Relaxed point defects in YInS3 (P212121)

Each is one defect in a periodic cell, named by the atoms that it adds and removes. Nearby atoms may have rearranged, and its site needn't be the most stable one. Unless it was free, the lattice is the bulk crystal's, which may come from another functional.

Y in place of one S atom (In12S35Y13, charge +4, atomic moments summing to 0.6 μB), loosely relaxed in r2SCAN:
60
Lattice="6.515 7.0618 0 6.515 0 9.6183 6.515 -7.0618 -9.6183" pbc="T T T"
S 10.3 -0.218 -7.327
Y 7.975 -6.294 -7.22
S 9.034 -3.692 -7.183
Y 11.622 -2.763 -7.071
Y 8.434 -1.014 -5.773
S 5.942 -5.177 -5.488
S 13.666 -1.24 -5.393
In 7.83 -3.85 -4.607
S 10.385 -2.31 -4.455
S 9.399 -5.78 -4.326
S 3.885 -2.499 -4.266
In 11.706 -0.2 -4.156
S 9.386 0.974 -3.879
Y 11.271 -4.213 -2.679
Y 15.088 -0.745 -2.718
S 5.732 0.422 -2.49
S 7.126 3.867 -2.46
S 13.699 -3.061 -2.39
S 7.043 -2.91 -2.429
Y 11.143 2.805 -2.124
S 12.668 0.447 -1.974
Y 8.181 -0.446 -1.872
S 15.91 1.456 -1.002
S 10.29 -2.112 -0.944
S 3.58 -2.109 -0.826
S 16.558 -2.037 -0.761
S 2.616 1.258 -0.594
S 9.329 1.407 -0.425
In 8.206 -3.282 -0.158
In 17.996 0.037 -0.105
In 14.528 -3.462 0.026
In 4.749 0.06 0.021
In 8.08 3.693 0.086
In 11.326 -0.062 0.291
S 12.417 2.511 0.484
S 6.933 -1.154 0.652
S 5.928 2.372 0.654
S 12.513 -4.82 0.795
S 6.862 5.769 0.908
Y 14.551 0.925 1.181
S 13.312 -1.436 1.44
S 8.889 -3.867 2.269
Y 7.813 0.804 2.345
S 3.956 -0.438 2.428
S 9.243 3.133 2.408
S 10.206 -0.584 2.493
Y 11.767 4.276 2.526
Y 11.377 -3.134 2.654
S 13.193 1.327 3.735
S 7.157 -1.365 4.121
S 6.108 2.241 4.14
In 11.237 0.064 4.73
In 8.236 3.549 4.726
In 5.079 -0.104 4.79
In 14.685 3.208 4.92
S 10.489 4.65 5.392
S 9.364 1.39 5.617
Y 8.428 -0.743 7.038
S 5.951 0.419 7.176
Y 11.046 2.867 7.489

In in place of one S atom (In13S35Y12, charge +1), loosely relaxed in r2SCAN:
60
Lattice="6.515 7.0618 0 6.515 0 9.6183 6.515 -7.0618 -9.6183" pbc="T T T"
Y 7.975 -6.39 -7.417
S 9.226 -3.929 -7.364
S 10.348 -0.414 -7.218
Y 11.698 -2.786 -6.995
S 6.236 -4.94 -5.835
S 7.11 -1.14 -5.464
S 13.742 -1.174 -5.422
In 8.299 -3.4 -5.109
In 11.557 0.101 -4.864
S 10.528 -2.241 -4.282
S 3.96 -2.456 -4.157
S 9.443 1.314 -4.071
S 9.508 -5.688 -4.027
Y 8.443 -0.751 -2.762
Y 15.029 -0.737 -2.625
In 7.527 -4.174 -2.535
S 13.672 -3.063 -2.484
S 12.561 0.715 -2.441
S 7.243 3.824 -2.444
Y 11.252 -4.226 -2.279
S 5.925 0.217 -2.304
Y 10.673 2.689 -2.045
S 10.107 -2.061 -0.957
S 16.644 -2.199 -0.872
S 3.553 -2.165 -0.702
S 15.7 1.205 -0.697
S 9.022 1.084 -0.606
S 2.642 1.16 -0.577
In 14.601 -3.506 -0.098
In 17.836 -0.021 0.038
In 8.009 3.557 0.034
In 8.02 -3.295 0.063
In 4.809 -0.007 0.131
In 11.228 -0.022 0.2
S 12.372 -4.662 0.466
S 5.867 2.334 0.653
S 12.254 2.274 0.655
S 13.323 -1.35 0.766
S 6.821 5.695 0.834
S 6.734 -1.366 1.036
Y 14.356 0.722 2.175
S 9.162 -3.945 2.275
Y 7.813 0.694 2.391
S 9.084 3.083 2.363
Y 11.673 -2.856 2.502
S 10.295 -0.477 2.545
S 3.904 -0.417 2.545
Y 11.541 4.136 2.615
S 12.739 2.149 4.022
S 6.156 2.167 4.109
S 7.251 -1.16 4.37
In 14.773 3.541 4.686
In 8.205 3.498 4.802
In 11.432 -0.023 4.891
In 5.003 -0.089 4.951
S 10.467 4.612 5.397
S 9.491 1.366 5.701
Y 8.42 -0.74 7.086
S 5.951 0.383 7.312
Y 11.241 2.756 7.412

In in place of one S atom (In13S35Y12, charge +3), loosely relaxed in r2SCAN:
60
Lattice="6.515 7.0618 0 6.515 0 9.6183 6.515 -7.0618 -9.6183" pbc="T T T"
S 9.394 -3.992 -7.552
Y 7.919 -6.341 -7.458
Y 11.868 -2.796 -7.184
S 10.435 -0.453 -7.166
S 6.392 -4.808 -5.546
S 13.686 -1.162 -5.458
In 8.562 -3.31 -5.424
S 7.122 -1.244 -5.28
In 11.535 0.063 -4.834
S 3.888 -2.391 -4.196
S 10.367 -2.242 -4.098
S 9.403 1.282 -4.109
S 9.391 -5.536 -4.015
In 7.368 -4.347 -2.704
Y 15.001 -0.748 -2.672
Y 8.378 -0.71 -2.622
S 13.576 -3.036 -2.489
S 7.201 3.854 -2.459
S 5.869 0.309 -2.352
S 12.444 0.514 -2.388
Y 11.138 -4.193 -2.203
Y 10.694 2.751 -2.151
S 16.591 -2.112 -0.873
S 3.536 -2.113 -0.79
S 9.978 -2.138 -0.814
S 9.122 1.13 -0.597
S 2.612 1.217 -0.607
S 15.594 1.271 -0.645
In 14.537 -3.464 -0.153
In 17.802 0.02 0.027
In 8.086 3.577 0.014
In 4.779 0.006 0.062
In 11.34 0.05 0.199
In 8.169 -3.443 0.328
S 5.928 2.332 0.547
S 12.349 2.463 0.464
S 12.401 -4.695 0.657
S 6.869 5.77 0.686
S 6.786 -1.375 0.855
S 13.324 -1.35 0.908
Y 7.814 0.698 2.291
Y 14.455 0.606 2.436
S 9.096 3.121 2.354
S 9.229 -4.043 2.475
S 3.891 -0.364 2.497
S 10.337 -0.417 2.527
Y 11.575 4.229 2.566
Y 11.672 -2.818 2.691
S 12.677 2.13 3.96
S 6.132 2.196 4.012
S 7.15 -1.167 4.261
In 8.177 3.487 4.788
In 14.667 3.555 4.773
In 4.96 0.004 4.867
In 11.34 0.055 4.895
S 10.394 4.715 5.379
S 9.401 1.419 5.718
Y 8.312 -0.682 7.106
S 5.822 0.438 7.265
Y 11.185 2.826 7.405

In in place of one S atom (In13S35Y12, charge +5), relaxed in r2SCAN:
60
Lattice="6.515 7.0618 0 6.515 0 9.6183 6.515 -7.0618 -9.6183" pbc="T T T"
Y 8.017 -6.396 -7.444
S 9.284 -3.94 -7.255
S 10.462 -0.411 -7.164
Y 11.796 -2.806 -7.045
S 6.303 -4.949 -5.78
S 13.694 -1.228 -5.471
In 8.332 -3.722 -4.909
In 11.559 0.037 -4.809
S 4.146 -2.789 -4.586
S 10.283 -2.261 -4.142
S 9.487 -5.73 -3.994
S 9.436 1.246 -4.049
In 5.033 -1.145 -3.136
S 7.056 -2.954 -2.684
Y 14.966 -0.717 -2.592
S 7.137 3.93 -2.473
S 13.719 -3.135 -2.357
Y 11.226 -4.206 -2.299
Y 8.717 -0.718 -2.333
S 12.422 0.261 -2.303
S 6.257 0.627 -2.224
Y 11.136 2.592 -2.245
S 3.697 -2.057 -1.084
S 16.596 -2.096 -0.775
S 10.218 -2.33 -0.607
S 9.27 1.248 -0.56
S 15.612 1.204 -0.601
S 2.745 1.267 -0.541
In 7.995 -3.543 -0.235
In 8.134 3.48 -0.147
In 14.63 -3.403 0.107
In 11.469 -0.065 0.126
In 17.866 -0.056 0.082
In 4.842 0.03 0.134
S 12.512 -4.858 0.493
S 12.355 2.377 0.487
S 7.048 5.667 0.645
S 6.862 -1.374 0.683
S 5.959 2.384 0.651
S 13.308 -1.455 1.263
Y 14.611 0.789 1.961
Y 7.67 0.703 2.169
Y 11.391 -3.146 2.282
S 10.113 -0.632 2.262
S 8.826 -3.774 2.351
S 3.961 -0.532 2.464
S 9.309 3.015 2.484
Y 11.968 4.225 2.608
In 10.631 1.19 3.705
S 12.908 1.856 3.913
S 6.215 2.181 4.103
S 7.174 -1.2 4.246
In 4.945 -0.058 4.811
In 8.197 3.518 4.898
In 14.717 3.491 4.899
S 10.472 4.571 5.39
S 9.547 1.191 5.872
S 5.659 0.337 7.269
Y 8.076 -0.584 7.362
Y 11.115 2.865 7.487

In in place of one S atom (In13S35Y12, charge -1), loosely relaxed in r2SCAN:
60
Lattice="6.515 7.0618 0 6.515 0 9.6183 6.515 -7.0618 -9.6183" pbc="T T T"
Y 7.883 -6.288 -7.246
S 9.164 -3.882 -7.204
S 10.378 -0.431 -7.221
Y 11.647 -2.83 -6.86
S 6.914 -1.298 -5.951
S 6.069 -4.797 -5.799
S 13.695 -1.095 -5.27
In 11.465 0.178 -4.874
In 8.062 -3.368 -4.712
S 9.185 1.128 -4.288
S 3.725 -2.35 -4.164
S 10.543 -2.285 -4.196
S 9.372 -5.702 -3.96
Y 8.865 -0.88 -2.467
S 13.754 -3.151 -2.441
In 6.383 -2.985 -2.402
S 6.112 -0.032 -2.403
S 12.213 0.735 -2.405
S 7.351 3.742 -2.393
Y 11.262 -4.308 -2.299
Y 14.616 -0.54 -2.345
Y 10.25 2.712 -2.313
S 16.711 -2.218 -1.039
S 10.521 -2.19 -0.675
S 2.815 1.171 -0.703
S 10.031 4.866 -0.673
S 15.844 1.301 -0.639
S 9.014 1.066 -0.494
In 8.114 -3.334 -0.173
In 14.819 -3.521 -0.021
In 17.843 -0.136 -0.007
In 4.85 -0.053 0.143
In 11.348 0.204 0.113
In 7.975 3.652 0.155
S 13.602 -1.14 0.385
S 12.644 -4.813 0.458
S 5.86 2.344 0.673
S 12.489 2.322 0.803
S 6.8 5.719 0.998
S 6.76 -1.342 1.054
Y 11.717 -2.803 2.038
S 9.191 -3.877 2.2
Y 14.428 0.767 2.182
S 10.342 -0.427 2.431
Y 7.843 0.697 2.399
S 9.1 3.107 2.414
S 3.817 -0.395 2.536
Y 11.589 4.2 2.645
S 12.731 2.181 4.095
S 6.19 2.157 4.179
S 7.129 -1.13 4.35
In 14.735 3.619 4.493
In 11.543 -0.092 4.762
In 8.241 3.569 4.852
In 4.803 -0.077 4.955
S 10.557 4.53 5.303
S 9.571 1.285 5.587
Y 8.459 -0.762 7.03
S 5.952 0.297 7.279
Y 11.343 2.643 7.298

In in place of one S atom (In13S35Y12, charge -3), loosely relaxed in r2SCAN:
60
Lattice="6.515 7.0618 0 6.515 0 9.6183 6.515 -7.0618 -9.6183" pbc="T T T"
S 9.199 -4.058 -7.404
Y 7.84 -6.359 -7.307
S 10.246 -0.431 -7.195
Y 11.567 -2.824 -7.019
S 6.08 -5.122 -5.557
S 13.739 -1.184 -5.343
In 7.683 -0.75 -5.183
In 8.038 -3.456 -4.895
In 11.405 -0.106 -4.635
S 10.601 -2.486 -4.39
S 3.796 -2.458 -4.189
S 9.457 -5.666 -4.101
S 9.507 1.324 -3.681
Y 14.953 -0.697 -2.677
S 13.678 -3.125 -2.476
Y 11.187 -4.258 -2.372
S 7.13 -3.14 -2.351
S 7.021 3.98 -2.433
S 5.713 0.379 -2.306
S 12.465 0.368 -2.248
Y 8.177 -0.6 -2.135
Y 11.19 2.831 -2.078
S 10.16 -2.203 -0.951
S 16.583 -2.123 -0.863
S 3.53 -2.085 -0.82
S 2.572 1.226 -0.764
S 15.678 1.205 -0.687
S 9.191 1.301 -0.456
In 8.132 -3.484 -0.038
In 14.571 -3.509 -0.049
In 8.041 3.631 -0.042
In 11.352 -0.14 0.052
In 17.841 0 0.106
In 4.742 0.093 0.076
S 12.358 2.38 0.572
S 12.404 -4.723 0.677
S 6.87 -1.3 0.699
S 5.9 2.393 0.667
S 6.808 5.69 0.898
S 13.321 -1.457 0.999
Y 14.388 0.887 1.928
Y 7.888 0.755 2.196
S 9.199 -3.895 2.324
S 10.194 -0.569 2.264
S 9.216 3.159 2.35
S 3.864 -0.39 2.468
Y 11.722 4.297 2.526
Y 11.66 -2.885 2.751
S 12.768 2.251 3.908
S 6.222 2.161 3.977
S 7.125 -1.195 4.132
In 11.506 -0.062 4.581
In 8.237 3.53 4.7
In 5.003 0.013 4.858
In 14.726 3.345 4.906
S 10.427 4.716 5.398
S 9.49 1.331 5.451
Y 8.454 -0.708 6.917
S 5.929 0.389 7.276
Y 11.054 2.784 7.347

In in place of one S atom (In13S35Y12, charge +2, atomic moments summing to 0.7 μB), loosely relaxed in r2SCAN:
60
Lattice="6.515 7.0618 0 6.515 0 9.6183 6.515 -7.0618 -9.6183" pbc="T T T"
Y 7.959 -6.382 -7.422
S 9.285 -3.957 -7.427
S 10.374 -0.425 -7.199
Y 11.752 -2.797 -7.043
S 6.303 -4.895 -5.706
S 7.118 -1.182 -5.393
S 13.723 -1.18 -5.425
In 8.407 -3.382 -5.209
In 11.542 0.094 -4.873
S 3.928 -2.421 -4.168
S 10.48 -2.257 -4.228
S 9.432 1.308 -4.086
S 9.453 -5.627 -4.015
Y 15.011 -0.757 -2.651
Y 8.412 -0.726 -2.716
In 7.525 -4.294 -2.532
S 13.65 -3.072 -2.486
S 12.508 0.606 -2.415
S 7.213 3.842 -2.45
Y 11.237 -4.223 -2.253
S 5.899 0.258 -2.321
Y 10.713 2.715 -2.105
S 16.618 -2.163 -0.871
S 10.054 -2.097 -0.918
S 3.558 -2.161 -0.726
S 15.655 1.226 -0.67
S 9.076 1.107 -0.619
S 2.623 1.164 -0.577
In 14.58 -3.507 -0.114
In 17.842 -0.02 0.038
In 8.038 3.556 0.018
In 4.798 -0.004 0.1
In 8.145 -3.358 0.205
In 11.28 -0.003 0.179
S 12.375 -4.68 0.539
S 5.89 2.329 0.62
S 12.341 2.332 0.579
S 13.319 -1.373 0.814
S 6.841 5.703 0.803
S 6.761 -1.386 0.941
Y 14.375 0.674 2.244
Y 7.801 0.683 2.341
S 9.208 -4.001 2.381
S 9.092 3.078 2.353
S 10.314 -0.453 2.523
S 3.909 -0.4 2.53
Y 11.687 -2.838 2.594
Y 11.549 4.164 2.569
S 12.71 2.139 3.987
S 6.146 2.165 4.078
S 7.217 -1.166 4.326
In 14.719 3.543 4.737
In 8.203 3.478 4.785
In 4.992 -0.07 4.923
In 11.399 0.01 4.882
S 10.44 4.649 5.387
S 9.464 1.386 5.713
Y 8.394 -0.728 7.088
S 5.905 0.387 7.299
Y 11.213 2.789 7.416

In in place of one S atom (In13S35Y12, charge -2, atomic moments summing to 0.6 μB), relaxed in r2SCAN:
60
Lattice="6.515 7.0618 0 6.515 0 9.6183 6.515 -7.0618 -9.6183" pbc="T T T"
S 9.209 -4.076 -7.397
Y 7.839 -6.373 -7.303
S 10.278 -0.425 -7.204
Y 11.576 -2.834 -7.015
S 6.056 -5.127 -5.554
S 13.74 -1.187 -5.331
In 7.686 -0.848 -5.264
In 8.048 -3.542 -4.919
In 11.402 -0.123 -4.618
S 10.593 -2.492 -4.388
S 3.773 -2.472 -4.206
S 9.46 -5.675 -4.098
S 9.467 1.288 -3.704
Y 14.951 -0.704 -2.673
Y 11.191 -4.247 -2.362
S 7.121 -3.113 -2.39
S 13.685 -3.133 -2.444
S 7.025 3.986 -2.408
S 5.718 0.418 -2.296
S 12.463 0.363 -2.236
Y 8.163 -0.581 -2.101
Y 11.184 2.817 -2.114
S 10.154 -2.168 -0.955
S 16.576 -2.113 -0.856
S 3.551 -2.094 -0.837
S 2.588 1.216 -0.742
S 15.69 1.216 -0.703
S 9.204 1.316 -0.456
In 8.13 -3.473 -0.076
In 14.578 -3.505 -0.023
In 8.053 3.639 -0.035
In 11.37 -0.124 0.075
In 17.847 0.001 0.086
In 4.74 0.09 0.082
S 12.382 2.388 0.563
S 12.406 -4.726 0.673
S 6.876 -1.27 0.681
S 5.896 2.389 0.655
S 6.802 5.692 0.901
S 13.331 -1.451 1.066
Y 14.432 0.911 1.918
Y 7.895 0.763 2.207
S 9.152 -3.844 2.301
S 10.214 -0.542 2.286
S 9.204 3.179 2.339
S 3.869 -0.398 2.454
Y 11.733 4.292 2.52
Y 11.607 -2.908 2.739
S 12.767 2.226 3.9
S 6.229 2.162 3.989
S 7.125 -1.202 4.133
In 11.498 -0.072 4.621
In 8.243 3.536 4.707
In 5.007 0.014 4.847
In 14.69 3.349 4.928
S 10.436 4.719 5.386
S 9.485 1.34 5.461
Y 8.446 -0.701 6.921
S 5.919 0.389 7.274
Y 11.041 2.812 7.353

In in place of one Y atom (In13S36Y11, charge -2), relaxed in r2SCAN:
60
Lattice="6.515 7.0618 0 6.515 0 9.6183 6.515 -7.0618 -9.6183" pbc="T T T"
In 7.867 -6.486 -7.262
S 9.206 -3.799 -7.284
Y 11.693 -2.842 -7.056
S 10.507 -0.342 -7.146
S 7.163 -1.167 -5.424
S 13.662 -1.297 -5.308
S 5.936 -4.612 -5.189
In 8.258 -3.607 -4.942
In 11.531 0.02 -4.794
S 10.411 -2.346 -4.224
S 3.785 -2.2 -4.187
S 9.449 1.391 -4.019
S 9.446 -5.71 -3.939
Y 14.893 -0.753 -2.553
Y 8.415 -0.679 -2.618
S 7.255 -3.119 -2.46
Y 11.313 2.885 -2.47
S 7.107 3.925 -2.514
S 13.654 -3.188 -2.404
S 5.913 0.401 -2.375
S 12.4 0.375 -2.34
Y 11.124 -4.208 -2.198
S 3.615 -2.208 -0.868
S 10.079 -2.092 -0.845
S 16.58 -2.15 -0.798
S 2.706 1.219 -0.727
S 9.083 1.129 -0.578
S 15.67 1.156 -0.559
In 8.09 3.493 -0.137
In 14.576 -3.603 0.031
In 8.115 -3.511 -0.045
In 4.776 -0.042 0.08
In 11.337 0.029 0.054
In 17.971 -0.004 0.06
S 12.264 -4.584 0.517
S 12.406 2.35 0.538
S 5.888 2.275 0.59
S 6.806 -1.43 0.833
S 13.352 -1.341 0.819
S 6.848 5.552 0.786
Y 7.846 0.682 2.203
Y 14.499 0.678 2.215
S 9.171 -3.907 2.344
S 9.105 3.108 2.322
S 3.923 -0.456 2.473
S 10.385 -0.388 2.451
Y 11.585 4.192 2.506
Y 11.662 -2.784 2.571
S 12.741 2.141 3.897
S 6.178 2.107 3.986
S 7.152 -1.173 4.227
In 14.698 3.53 4.742
In 4.918 -0.025 4.849
In 11.509 0.064 4.835
In 8.172 3.46 4.794
S 10.399 4.679 5.409
S 9.468 1.389 5.59
Y 8.413 -0.701 7.019
S 5.896 0.41 7.267
Y 11.104 2.814 7.419

In in place of one Y atom (In13S36Y11, charge -1, atomic moments summing to 0.7 μB), loosely relaxed in r2SCAN:
60
Lattice="6.515 7.0618 0 6.515 0 9.6183 6.515 -7.0618 -9.6183" pbc="T T T"
In 8.078 -6.669 -7.266
S 9.105 -4.024 -7.273
Y 11.596 -2.884 -7.089
S 10.418 -0.402 -7.147
S 7.156 -1.171 -5.426
S 13.68 -1.192 -5.314
S 5.95 -4.659 -5.242
In 8.226 -3.598 -4.908
In 11.475 0.027 -4.815
S 10.416 -2.363 -4.262
S 3.797 -2.209 -4.209
S 9.436 1.4 -4.001
S 9.46 -5.705 -3.937
Y 8.416 -0.675 -2.609
S 7.245 -3.11 -2.457
Y 14.893 -0.723 -2.514
Y 11.314 2.88 -2.485
S 7.102 3.95 -2.496
S 13.666 -3.166 -2.443
S 5.913 0.411 -2.38
S 12.376 0.368 -2.349
Y 11.141 -4.212 -2.198
S 3.619 -2.211 -0.881
S 10.082 -2.103 -0.852
S 16.593 -2.164 -0.744
S 2.705 1.197 -0.711
S 9.069 1.127 -0.551
S 15.664 1.167 -0.558
In 8.098 3.508 -0.135
In 14.557 -3.613 -0.004
In 8.119 -3.5 -0.035
In 4.829 -0.051 -0.006
In 11.333 0.023 0.038
In 17.936 0.023 0.1
S 12.272 -4.609 0.539
S 5.893 2.314 0.573
S 12.417 2.344 0.554
S 6.81 -1.419 0.841
S 13.349 -1.367 0.804
S 6.856 5.623 0.842
Y 7.868 0.7 2.205
Y 14.428 0.692 2.197
S 9.119 3.151 2.318
S 9.159 -3.917 2.351
S 10.393 -0.378 2.444
S 3.989 -0.412 2.455
Y 11.616 4.183 2.52
Y 11.656 -2.791 2.579
S 12.73 2.152 3.935
S 6.188 2.148 3.98
S 7.148 -1.163 4.222
In 11.487 0.059 4.825
In 8.192 3.506 4.762
In 14.699 3.535 4.751
In 4.955 -0.004 4.904
S 10.394 4.713 5.421
S 9.463 1.405 5.584
Y 8.421 -0.692 7.005
S 5.907 0.41 7.3
Y 11.102 2.833 7.413
